Relaxed surfaces of Ca2Pd3Al (R-3m)

Miller indices refer to the conventional cell with roughly a = 5.6 Å, c = 12.1 Å. A slab's termination, or an adsorbate's site, needn't be the most stable one. Unless it was free, the lattice is the bulk crystal's, which may come from another functional.

A (10-11) slab (6 Al, 12 Ca and 18 Pd atoms), relaxed in PBEsol:
36
Lattice="5.1881 0 0 -0.8795 9.4395 0 0 0 28.556" pbc="T T F"
Pd 3.269 5.447 7.719
Ca 0.579 3.821 8.036
Ca 2.735 8.335 8.103
Al 2.14 1.37 9.743
Pd 4.735 1.329 9.769
Pd 3.158 3.705 9.773
Pd 1.693 6.059 9.833
Al 4.346 6.139 9.788
Pd 0.17 8.498 9.818
Ca 0.48 3.632 11.409
Ca 2.649 8.382 11.451
Pd 3.217 2.071 12.021
Pd 0.193 6.79 12.045
Ca 0.762 0.487 12.594
Ca 2.902 5.198 12.592
Pd 3.231 0.41 14.278
Pd 1.715 2.772 14.271
Al 4.31 2.769 14.267
Pd 0.198 5.129 14.278
Al 1.274 7.49 14.289
Pd 3.868 7.487 14.285
Ca 0.513 0.333 15.962
Ca 2.682 5.061 15.964
Pd 0.202 3.469 16.511
Pd 2.366 8.188 16.535
Ca 2.934 1.877 17.105
Ca -0.085 6.627 17.147
Pd 0.226 1.761 18.738
Pd 3.89 4.2 18.723
Al 1.237 4.12 18.768
Pd 2.425 6.554 18.783
Pd 0.848 8.93 18.787
Al 3.444 8.889 18.813
Ca 2.848 1.924 20.453
Ca -0.183 6.438 20.52
Pd 2.315 4.812 20.837

A (01-12) slab (8 Al, 16 Ca and 24 Pd atoms), relaxed in PBEsol:
48
Lattice="5.1881 0 0 0 11.2214 0 0 0 30.202" pbc="T T F"
Pd 0.262 8.416 7.717
Al 2.938 8.416 7.683
Ca 4.636 5.656 8.29
Ca 4.636 11.176 8.29
Pd 1.977 6.963 9.44
Pd 1.977 9.869 9.44
Pd 1.928 1.449 9.553
Pd 1.928 4.161 9.553
Ca 4.642 2.805 10.318
Ca 4.697 8.416 10.372
Al 0.863 0.02 11.313
Al 0.863 5.59 11.313
Pd 3.512 5.629 11.264
Pd 3.512 11.203 11.264
Ca 2.248 2.805 12.27
Ca 2.28 8.416 12.264
Pd 4.983 1.402 13.207
Pd 4.983 4.209 13.207
Pd 5.011 7.008 13.214
Pd 5.011 9.824 13.214
Ca 2.529 5.615 14.123
Ca 2.529 11.218 14.123
Pd 1.302 2.805 15.105
Al 3.897 2.805 15.105
Pd 1.337 8.416 15.097
Al 3.93 8.416 15.097
Ca 0.11 0.004 16.079
Ca 0.11 5.607 16.079
Pd 2.816 1.398 16.988
Pd 2.816 4.213 16.988
Pd 2.844 7.013 16.995
Pd 2.844 9.82 16.995
Ca 0.359 2.805 17.938
Ca 0.39 8.416 17.932
Pd 4.315 0.018 18.938
Al 1.775 5.631 18.889
Pd 4.315 5.593 18.938
Al 1.775 11.201 18.889
Ca 3.13 2.805 19.83
Ca 3.185 8.416 19.884
Pd 0.711 7.06 20.649
Pd 0.711 9.772 20.649
Pd 0.661 1.352 20.762
Pd 0.661 4.259 20.762
Ca 3.191 0.046 21.912
Ca 3.191 5.565 21.912
Pd 2.377 2.805 22.485
Al 4.889 2.805 22.519

A (11-23) slab (10 Al, 20 Ca and 30 Pd atoms), relaxed in PBEsol:
60
Lattice="9.4803 0 0 2.3579 10.1048 0 0 0 26.5531" pbc="T T F"
Pd 3.419 5.638 7.873
Ca 8.029 4.037 8.246
Ca 9.164 8.931 8.209
Ca 2.008 3.12 8.616
Al 5.664 6.27 8.732
Ca 3.169 8.292 8.662
Al 4.626 1.17 8.786
Pd 9.284 1.213 8.802
Pd 5.089 3.732 8.78
Pd 10.442 6.226 8.766
Pd 6.26 8.879 8.842
Pd 6.798 1.711 9.835
Pd 7.897 6.745 9.81
Ca 2.062 0.303 10.717
Ca 3.199 5.346 10.68
Pd 9.529 4.837 10.944
Al 10.186 7.398 10.937
Pd 10.753 9.854 10.902
Pd 4.249 2.314 10.999
Al 9.047 2.368 10.962
Pd 5.411 7.381 11
Ca 6.437 4.336 11.242
Ca 7.642 9.383 11.266
Pd 1.775 2.915 12.119
Pd 2.941 7.956 12.122
Ca 6.603 1.47 13.004
Ca 7.765 6.504 13.008
Pd 3.429 0.961 13.277
Al 4.024 3.49 13.275
Pd 8.763 3.484 13.288
Pd 4.608 6.013 13.277
Al 5.192 8.536 13.278
Pd 9.932 8.542 13.265
Ca 0.254 0.451 13.55
Ca 1.45 5.522 13.545
Pd 6.275 4.07 14.431
Pd 7.44 9.111 14.434
Ca 1.574 2.643 15.287
Ca 2.778 7.69 15.311
Pd 3.804 4.645 15.553
Al 8.51 4.628 15.616
Pd 9.167 7.188 15.609
Pd 4.966 9.712 15.554
Al 9.648 9.658 15.591
Pd 7.942 2.172 15.651
Ca 4.796 1.618 15.836
Ca 6.017 6.68 15.873
Pd 0.06 0.21 16.719
Pd 1.319 5.281 16.744
Pd 2.955 3.147 17.711
Pd 7.054 0.708 17.751
Al 2.231 0.752 17.767
Al 3.551 5.756 17.821
Pd 8.254 5.8 17.787
Pd 4.126 8.294 17.773
Ca 6.047 3.734 17.891
Ca 7.208 8.905 17.937
Ca 9.532 3.094 18.344
Ca 10.667 7.989 18.307
Pd 5.796 6.388 18.681

A (20-25) slab (12 Al, 24 Ca and 36 Pd atoms), relaxed in PBEsol:
72
Lattice="11.2214 0 0 -2.8053 11.4576 0 0 0 25.3319" pbc="T T F"
Al -0.001 0.342 7.672
Ca 0.001 4.694 7.782
Ca 5.608 4.749 7.796
Pd 9.745 2.107 8.549
Pd 0.01 7.752 8.504
Pd 5.597 7.768 8.515
Pd 1.474 2.109 8.553
Pd 4.233 2.172 8.65
Pd 6.987 2.17 8.645
Ca 0.154 10.76 8.687
Ca 5.451 10.759 8.68
Ca 2.803 8.285 9.065
Ca 8.414 8.539 9.051
Al 8.404 4.059 9.343
Al 2.817 4.061 9.353
Pd 0.001 0.229 10.102
Pd 5.608 0.296 10.073
Pd -1.377 5.964 10.126
Pd 6.987 5.972 10.13
Pd 1.352 5.936 10.156
Pd 4.257 5.944 10.16
Ca -0.006 3.173 10.808
Ca 5.616 3.234 10.867
Al -0.007 8.079 10.892
Al 5.617 8.093 10.904
Ca 2.805 1.343 11.195
Ca 8.415 1.335 11.191
Pd -1.415 10.029 11.724
Pd 1.424 10.017 11.677
Pd 4.185 10.021 11.684
Pd 7.028 10.031 11.729
Pd 2.789 4.285 11.911
Pd 8.432 4.281 11.896
Ca 8.414 7.22 12.339
Ca 2.808 7.23 12.382
Al 5.61 0.568 12.632
Al 0.001 0.586 12.7
Ca -0.003 5.382 12.95
Ca 5.613 5.392 12.993
Pd 0.017 8.327 13.421
Pd 5.595 8.331 13.436
Pd 4.22 2.583 13.608
Pd 6.999 2.581 13.603
Pd 9.842 2.591 13.648
Pd 1.381 2.595 13.655
Ca 0 11.27 14.137
Ca 5.612 11.278 14.141
Al 2.813 4.533 14.44
Al 8.409 4.519 14.428
Ca 2.811 9.439 14.523
Ca 8.41 9.379 14.465
Pd 5.609 0.926 15.229
Pd 4.183 6.648 15.206
Pd 7.039 6.64 15.201
Pd -1.451 6.668 15.171
Pd 1.454 6.676 15.176
Pd 0.003 0.858 15.259
Al -0.012 8.551 15.979
Al 5.623 8.553 15.989
Ca 5.613 4.073 16.281
Ca 0.002 4.327 16.267
Ca 2.651 1.852 16.645
Ca 8.576 1.853 16.652
Pd -1.427 10.44 16.682
Pd 7.04 10.442 16.687
Pd 8.43 4.845 16.816
Pd 2.796 4.861 16.828
Pd 1.332 10.503 16.778
Pd 4.281 10.505 16.783
Ca 2.804 7.919 17.55
Ca 8.419 7.863 17.536
Al 5.611 0.813 17.66

A (21-37) slab (9 Al, 18 Ca and 27 Pd atoms), relaxed in PBEsol with the first 21 atoms held:
54
Lattice="9.4803 0 0 2.1416 9.2353 0 0 0 26.6543" pbc="T T F"
Ca 9.541 1.627 11.296
Pd 2.033 7.667 11.434
Ca 1.864 4.471 11.573
Pd 8.193 4.176 12.065
Pd 4.524 8.794 12.065
Al 9.264 8.794 12.065
Ca 5.042 3.881 12.558
Pd 4.873 0.685 12.696
Ca 6.845 6.725 12.835
Al 2.623 1.812 13.327
Pd 7.363 1.812 13.327
Pd 3.694 6.43 13.327
Ca 10.023 6.135 13.819
Pd 9.853 2.939 13.958
Ca 2.346 8.979 14.097
Pd 2.864 4.066 14.589
Al 7.604 4.066 14.589
Pd 8.675 8.684 14.589
Ca 5.523 8.388 15.081
Pd 5.354 5.193 15.22
Ca 5.185 1.997 15.359
Ca 6.185 4.297 7.609
Al 3.667 2.233 8.421
Pd 8.436 2.14 8.545
Pd 4.69 6.718 8.463
Ca 1.727 6.162 8.614
Ca 1.342 0.067 8.799
Pd 1.425 3.167 9.055
Ca 6.98 8.286 9.535
Pd 4.027 4.326 9.598
Al 8.715 4.331 9.609
Pd 9.954 8.98 9.642
Pd 6.5 5.405 10.201
Ca 6.293 2.174 10.329
Pd 3.226 1.823 10.806
Pd 9.078 6.541 10.802
Al 4.253 6.623 10.838
Pd 2.041 1.792 15.836
Al 3.13 6.238 15.821
Pd 7.786 6.327 15.845
Ca 8.419 1.423 16.229
Pd 10.365 7.48 16.464
Al 8.113 8.54 17.041
Pd 3.375 8.552 17.044
Pd 6.964 3.889 17.057
Ca 9.908 4.573 17.105
Pd 3.761 0.494 17.602
Ca 3.939 3.554 17.878
Ca 5.682 6.679 18.039
Pd 6.263 1.478 18.118
Al 1.435 1.482 18.226
Pd 2.722 6.183 18.189
Pd 8.73 2.422 18.736
Ca 10.643 8.726 19.064

A (01-15) slab (10 Al, 20 Ca and 30 Pd atoms), relaxed in PBEsol:
60
Lattice="9.4803 0 0 -3.3206 10.7188 0 0 0 25.8924" pbc="T T F"
Pd 1.808 3.5 7.852
Ca 6.668 2.071 8.146
Ca 4.928 7.385 8.193
Ca 3.068 0.959 8.6
Ca 1.384 6.296 8.594
Al 3.981 4.158 8.695
Al 2.464 9.587 8.709
Pd 0.136 1.54 8.799
Pd -0.701 4.154 8.797
Pd -1.611 6.887 8.834
Pd -2.386 9.494 8.834
Pd 6.253 4.834 9.606
Pd 4.637 10.283 9.667
Ca -0.152 8.76 10.494
Ca 1.514 3.409 10.595
Pd 5.405 0.259 10.722
Pd 4.619 2.849 10.737
Pd 3.769 5.619 10.718
Pd 2.948 8.203 10.701
Al 0.731 0.229 10.824
Al -0.958 5.573 10.814
Ca 7.76 2.393 11.078
Ca 6.1 7.775 11.087
Pd 2.967 0.914 11.835
Pd 1.296 6.281 11.819
Ca 5.903 4.764 12.575
Ca 4.252 10.129 12.627
Pd -0.373 4.29 12.946
Pd -1.199 6.976 12.933
Al 3.528 6.971 12.934
Pd -2.033 9.649 12.946
Pd 0.452 1.603 12.96
Al 5.206 1.608 12.959
Ca 2.831 3.815 13.317
Ca 1.161 9.169 13.266
Pd 7.439 2.299 14.074
Pd 5.767 7.665 14.058
Ca 2.635 0.805 14.806
Ca 0.974 6.186 14.814
Al 0.211 3.007 15.079
Al -1.478 8.35 15.069
Pd 5.786 0.376 15.191
Pd 4.965 2.96 15.175
Pd 4.115 5.73 15.155
Pd 3.329 8.32 15.171
Ca 7.22 5.171 15.297
Ca 5.566 10.538 15.398
Pd 0.776 9.015 16.226
Pd 2.481 3.745 16.287
Pd 0.864 1.693 17.058
Pd -0.045 4.425 17.096
Pd -0.882 7.039 17.094
Pd -1.681 9.805 17.058
Al 4.753 4.421 17.197
Al 2.95 9.711 17.183
Ca 7.35 2.284 17.299
Ca 5.666 7.621 17.292
Ca 3.806 1.194 17.7
Ca 2.066 6.508 17.746
Pd 6.926 5.079 18.041

A (21-31) slab (12 Al, 24 Ca and 36 Pd atoms), relaxed in PBEsol:
72
Lattice="10.3763 0 0 1.2748 11.727 0 0 0 25.9156" pbc="T T F"
Pd 3.023 5.07 7.727
Ca 3.618 0.025 7.849
Ca 8.786 0.014 7.843
Al 2.103 2.906 8.502
Pd 4.697 2.907 8.611
Al 7.312 2.911 8.563
Pd 5.535 8.869 8.575
Pd 10.717 8.892 8.557
Pd 9.851 2.817 8.662
Ca 10.759 5.61 8.809
Ca 5.649 5.679 8.949
Ca 2.916 7.75 9.349
Pd 1.091 0.805 9.364
Pd 6.235 0.819 9.367
Ca 8.144 7.869 9.409
Pd 8.333 4.58 10.15
Pd 3.196 4.534 10.289
Al 1.327 10.409 10.259
Pd 3.908 10.383 10.315
Al 6.496 10.411 10.265
Pd 9.102 10.414 10.325
Ca 3.544 1.4 10.965
Ca 8.742 1.389 10.967
Pd 5.37 8.166 11.145
Pd 10.577 8.177 11.14
Ca 0.756 3.29 11.395
Ca 5.938 3.289 11.396
Pd 1.694 6.019 12.046
Al 4.293 6.024 12.024
Pd 6.89 6.032 11.995
Al 9.478 6.032 11.959
Pd 1.099 0.17 12.088
Pd 6.275 0.182 12.083
Ca 2.659 8.765 12.677
Ca 7.85 8.771 12.699
Pd 8.425 3.861 12.926
Pd 3.226 3.839 12.99
Ca 5.076 10.656 13.216
Ca 10.267 10.662 13.238
Pd 5.376 7.518 13.833
Pd 10.552 7.531 13.828
Pd 4.761 1.669 13.92
Al 7.358 1.677 13.892
Pd 9.957 1.681 13.869
Al 2.173 1.668 13.957
Ca 0.519 4.41 14.521
Ca 5.713 4.411 14.519
Pd 2.349 11.25 14.776
Pd 7.556 11.261 14.771
Ca 2.91 6.312 14.949
Ca 8.108 6.3 14.95
Pd 8.455 3.166 15.626
Pd 3.824 9.013 15.591
Pd 9.018 9.045 15.601
Al 1.223 9.019 15.657
Al 6.43 9.017 15.65
Pd 3.318 3.12 15.766
Pd 5.416 6.882 16.549
Ca 4.782 11.558 16.507
Pd 10.56 6.895 16.552
Ca 10.01 11.678 16.566
Ca 6.002 2.022 16.966
Ca 0.892 2.09 17.107
Pd 6.954 4.794 17.305
Pd 1.8 4.884 17.253
Pd 7.391 10.559 17.341
Al 4.339 4.79 17.353
Al 9.548 4.795 17.414
Pd 2.209 10.536 17.358
Ca 2.865 7.687 18.072
Ca 8.034 7.675 18.067
Pd 8.628 2.63 18.189

A (11-23) slab (5 Al, 10 Ca and 15 Pd atoms), relaxed in PBEsol with the first 11 atoms held:
30
Lattice="5.1881 0 0 -2.1543 9.2323 0 0 0 25.6731" pbc="T T F"
Pd 1.957 3.619 10.97
Pd -1.715 8.235 10.97
Al 0.88 8.235 10.97
Ca -0.507 5.281 11.243
Pd 1.957 1.062 12.123
Ca 2.266 6.075 13.003
Al 0.88 3.121 13.277
Pd 3.474 3.121 13.277
Pd -0.198 7.737 13.277
Ca 4.681 0.167 13.55
Pd -0.198 5.18 14.43
Pd 4.083 2.085 7.862
Ca -0.483 6.922 8.23
Ca 1.592 1.211 8.678
Al 2.979 4.141 8.709
Pd 0.362 4.139 8.782
Pd 1.918 8.777 8.78
Pd 2.01 6.194 9.809
Ca 4.407 1.923 10.69
Ca 2.253 0.947 15.291
Pd -0.209 2.664 15.568
Al -1.239 7.208 15.592
Pd 1.278 7.253 15.639
Ca 2.498 4.313 15.856
Pd 4.964 0.039 16.724
Pd 1.429 2.175 17.735
Al 3.953 2.048 17.775
Pd 2.882 6.71 17.76
Ca 0.077 5.032 17.881
Ca 0.104 8.587 18.314

A (10-11) slab (3 Al, 6 Ca and 9 Pd atoms), relaxed in PBEsol with the first 6 atoms held:
18
Lattice="5.1881 0 0 -2.1543 4.7197 0 0 0 27.9822" pbc="T T F"
Pd 1.957 2.077 12.022
Ca 4.42 0.494 12.596
Pd 1.957 0.41 14.278
Al 0.88 2.77 14.278
Pd 3.474 2.77 14.278
Ca 4.681 0.326 15.96
Pd 4.079 0.713 7.712
Ca -0.567 3.699 7.951
Al 2.981 1.419 9.745
Pd 0.454 1.34 9.81
Pd 2.003 3.75 9.81
Ca -0.501 3.657 11.417
Pd -0.199 3.463 16.53
Ca 2.254 1.886 17.105
Pd -0.232 1.784 18.786
Al -1.283 4.16 18.788
Pd 1.314 4.19 18.786
Ca 2.365 1.815 20.374

A (12-35) slab (7 Al, 14 Ca and 21 Pd atoms), relaxed in PBEsol with the first 14 atoms held:
42
Lattice="5.1881 0 0 -2.1543 14.5312 0 0 0 25.0794" pbc="T T F"
Ca 2.266 4.943 10.64
Pd -0.198 6.54 11.174
Ca 2.527 8.138 11.707
Pd -0.198 3.832 11.906
Al -1.275 11.098 11.906
Pd 1.319 11.098 11.906
Ca 0.112 14.058 12.106
Pd 4.991 1.124 12.639
Ca 2.527 2.722 13.173
Pd 1.319 5.682 13.372
Al 3.913 5.682 13.372
Pd 2.836 12.948 13.372
Ca 0.112 8.642 13.571
Pd 2.836 10.24 14.105
Ca 4.627 1.146 7.562
Pd -1.879 12.886 7.706
Al 0.795 12.855 7.678
Pd 1.921 5.535 7.863
Pd 1.905 2.884 8.377
Ca -0.566 4.55 8.529
Ca 2.609 10.259 8.836
Pd 1.971 0.181 9.006
Al 0.827 7.433 9.024
Pd 3.404 7.4 9.099
Pd -0.153 11.939 9.76
Ca 2.528 13.527 10.272
Al 0.833 2.016 10.43
Pd 3.498 1.962 10.414
Pd -0.133 9.26 10.455
Ca 0.362 11.862 14.647
Al 3.969 0.256 14.83
Pd 2.809 7.473 14.847
Pd 1.294 0.241 14.888
Ca 0.147 3.283 14.989
Pd 2.869 4.748 15.452
Pd 2.906 2.129 16.139
Al 1.808 9.295 16.197
Pd -0.716 9.427 16.174
Ca 0.098 6.525 16.298
Ca 3.128 12.217 16.78
Pd 0.793 13.969 16.909
Ca 0.324 1.102 17.567

A (12-32) slab (12 Al, 24 Ca and 36 Pd atoms), relaxed in PBEsol:
72
Lattice="9.4803 0 0 1.8766 13.2578 0 0 0 25.5683" pbc="T T F"
Ca 8.206 4.218 7.416
Al 5.703 6.633 7.758
Pd 10.324 6.571 7.773
Ca 3.386 8.935 7.932
Pd 0.915 2.527 8.44
Pd 6.306 8.874 8.539
Ca 9.347 9.407 8.519
Ca 3.932 2.937 8.57
Pd 3.48 5.877 8.6
Pd 9.077 12.166 8.659
Pd 5.978 4.783 9.323
Pd 2.039 11.23 9.337
Al 6.858 11.307 9.298
Al 1.235 4.778 9.352
Ca 2.37 0.003 9.511
Ca 8.174 6.778 9.821
Pd 5.426 0.444 10.067
Ca 8.583 0.978 10.138
Pd 8.447 3.861 10.23
Pd 1.777 7.234 10.19
Pd 4.637 10.409 10.191
Ca 4.93 7.511 10.693
Pd 1.438 2.85 11.036
Al 6.126 2.821 10.961
Al 2.355 9.48 11.066
Pd 7.136 9.463 11.083
Ca 9.315 11.482 11.434
Ca 3.605 4.845 11.493
Pd 3.889 1.908 11.82
Pd 6.739 5.222 11.94
Pd 2.98 11.847 11.875
Pd 9.602 8.55 12.004
Ca 6.072 12.223 12.265
Ca 9.928 5.642 12.444
Al 1.624 0.946 12.673
Pd 6.391 0.948 12.71
Pd 2.608 7.585 12.859
Al 7.375 7.588 12.896
Ca 8.552 2.891 13.124
Ca 4.804 9.568 13.303
Pd 2.26 3.311 13.628
Pd 10.754 13.241 13.564
Pd 5.11 6.626 13.748
Pd 7.896 9.945 13.694
Ca 5.394 3.689 14.076
Ca 1.561 10.309 14.134
Pd 7.561 5.683 14.532
Pd 3.74 12.329 14.485
Al 8.521 12.311 14.502
Al 2.873 5.713 14.607
Ca 4.069 1.022 14.876
Pd 10.032 4.673 15.339
Pd 7.222 1.3 15.379
Ca 9.896 7.556 15.431
Pd 6.238 11.382 15.378
Pd 3.573 8.089 15.502
Ca 0.825 1.755 15.747
Ca 6.629 8.531 16.058
Pd 3.021 3.75 16.245
Al 7.764 3.756 16.216
Pd 8.837 10.562 16.232
Al 4.018 10.484 16.27
Pd 1.798 9.626 16.909
Pd 5.519 2.656 16.969
Ca 5.067 5.596 16.999
Ca 11.009 12.384 17.049
Pd 4.569 12.917 17.03
Pd 8.084 6.006 17.128
Ca 7.489 12.856 17.636
Al 3.296 1.9 17.811
Pd 8.156 1.962 17.796
Ca 0.793 4.316 18.153

A (20-25) slab (6 Al, 12 Ca and 18 Pd atoms), relaxed in PBEsol with the first 14 atoms held:
36
Lattice="5.6107 0 0 -2.8053 11.4576 0 0 0 25.0984" pbc="T T F"
Ca 0 3.207 10.714
Al 0 8.023 10.947
Ca 2.805 1.382 11.181
Pd 2.805 4.3 11.807
Pd -1.403 10.029 11.807
Pd 1.403 10.029 11.807
Ca 2.805 7.218 12.432
Al 0 0.577 12.666
Ca 0 5.394 12.899
Pd 1.403 2.583 13.525
Pd 4.208 2.583 13.525
Pd 0 8.312 13.525
Ca 0 11.23 14.151
Al 2.805 4.589 14.385
Al 0 0.341 7.639
Ca 0 4.71 7.722
Pd 1.453 2.114 8.517
Pd 4.158 2.114 8.517
Pd 0 7.765 8.523
Ca 0 10.694 8.772
Ca 2.805 8.482 9.109
Al 2.805 4.093 9.26
Pd 0 0.191 10.088
Pd -1.375 5.978 10.109
Pd 1.375 5.978 10.109
Ca 2.805 9.402 14.527
Pd 0 0.907 15.228
Pd -1.424 6.648 15.228
Pd 1.424 6.648 15.228
Al 0 8.589 16.053
Ca 0 4.134 16.156
Ca 2.805 1.821 16.586
Pd -1.416 10.499 16.703
Pd 1.416 10.499 16.703
Pd 2.805 4.779 16.78
Ca 2.805 7.842 17.541
